Relaxed crystal structures

CuZnBeAlTe4 (I-4), relaxed in r2SCAN:
{"group": "I-4", "cell": {"a": 5.97, "c": 11.859}, "sites": [["Cu", "2a", 0, 0, 0], ["Al", "2b", 0, 0, 0.5], ["Zn", "2c", 0, 0.5, 0.25], ["Be", "2d", 0, 0.5, 0.75], ["Te", "8g", 0.2591, 0.2324, 0.1279]]}

ZnBe4Te5 (Cmc21), relaxed in r2SCAN:
{"group": "Cmc2_1", "cell": {"a": 20.274, "b": 7.009, "c": 6.681}, "sites": [["Zn", "4a", 0, 0.3294, 0], ["Be", "8b", 0.2027, 0.3334, -0.004], ["Be", "8b", 0.3965, 0.3366, -0.0018], ["Te", "4a", 0, 0.3113, 0.391], ["Te", "8b", 0.1998, 0.3367, 0.3678], ["Te", "8b", 0.393, 0.3388, 0.3657]]}

ZnBe3Te4 (P3m1), relaxed in r2SCAN:
{"group": "P3m1", "cell": {"a": 4.068, "c": 13.466}, "sites": [["Zn", "1b", "1/3", "2/3", 0], ["Te", "1b", "1/3", "2/3", 0.1948], ["Be", "1c", "2/3", "1/3", 0.2542], ["Te", "1c", "2/3", "1/3", 0.4372], ["Be", "1b", "1/3", "2/3", 0.4975], ["Te", "1b", "1/3", "2/3", 0.6802], ["Be", "1c", "2/3", "1/3", 0.7399], ["Te", "1c", "2/3", "1/3", 0.9217]]}
